Relaxed crystal structures

BaPbGa4O8 (Imm2), relaxed in HSE06:
{"group": "Imm2", "cell": {"a": 8.502, "b": 9.447, "c": 5.213}, "sites": [["Ba", "2a", 0, 0, 0], ["Pb", "2b", 0, 0.5, 0.4383], ["Ga", "8e", 0.207, 0.3359, 0.9649], ["O", "4c", 0.1983, 0, 0.5788], ["O", "4d", 0, 0.3362, 0.0715], ["O", "8e", 0.2227, 0.329, 0.613]]}

Ba2BiNbO6 (R-3), relaxed in HSE06:
{"group": "R-3", "cell": {"a": 6.077, "c": 14.678}, "sites": [["Ba", "6c", 0, 0, 0.2514], ["Bi", "3a", 0, 0, 0], ["Nb", "3b", 0, 0, 0.5], ["O", "18f", 0.2358, 0.3634, 0.0889]]}

Ba2PbHfO6 (R-3), relaxed in HSE06:
{"group": "R-3", "cell": {"a": 5.965, "c": 14.577}, "sites": [["Ba", "6c", 0, 0, 0.25], ["Pb", "3a", 0, 0, 0], ["Hf", "3b", 0, 0, 0.5], ["O", "18f", 0.1981, 0.3395, 0.0848]]}

Ba2TaSbO6 (R3), relaxed in HSE06:
{"group": "R3", "cell": {"a": 5.971, "c": 15.974}, "sites": [["Ba", "3a", 0, 0, 0.256], ["Ba", "3a", 0, 0, 0.7662], ["Sb", "3a", 0, 0, 0.0127], ["Ta", "3a", 0, 0, 0.4938], ["O", "9b", 0.2102, 0.3423, 0.073], ["O", "9b", 0.7583, 0.6397, 0.8841]]}

BaPoO3 (Imma), relaxed in HSE06:
{"group": "Imma", "cell": {"a": 6.2, "b": 8.725, "c": 6.223}, "sites": [["Ba", "4e", 0, 0.25, 0.9912], ["Po", "4b", 0, 0, 0.5], ["O", "4e", 0, 0.25, 0.4242], ["O", "8g", 0.25, 0.9582, 0.25]]}

Ba2HfPoO6 (R-3), relaxed in HSE06:
{"group": "R-3", "cell": {"a": 6.063, "c": 14.763}, "sites": [["Ba", "6c", 0, 0, 0.2504], ["Po", "3a", 0, 0, 0], ["Hf", "3b", 0, 0, 0.5], ["O", "18f", 0.2197, 0.3453, 0.0858]]}

Ba2TiPoO6 (R-3), relaxed in HSE06:
{"group": "R-3", "cell": {"a": 5.915, "c": 14.481}, "sites": [["Ba", "6c", 0, 0, 0.25], ["Po", "3a", 0, 0, 0], ["Ti", "3b", 0, 0, 0.5], ["O", "18f", 0.1872, 0.3531, 0.0882]]}

Ba2BiTaO6 (C2/m), relaxed in HSE06:
{"group": "I2/m", "cell": {"a": 6.093, "b": 6.039, "c": 8.524, "beta": 90.46}, "sites": [["Ba", "4i", 0.5054, 0, 0.2488], ["Bi", "2a", 0, 0, 0], ["Ta", "2c", 0, 0, 0.5], ["O", "4i", 0.0654, 0, 0.2713], ["O", "8j", 0.2725, 0.2678, 0.9644]]}
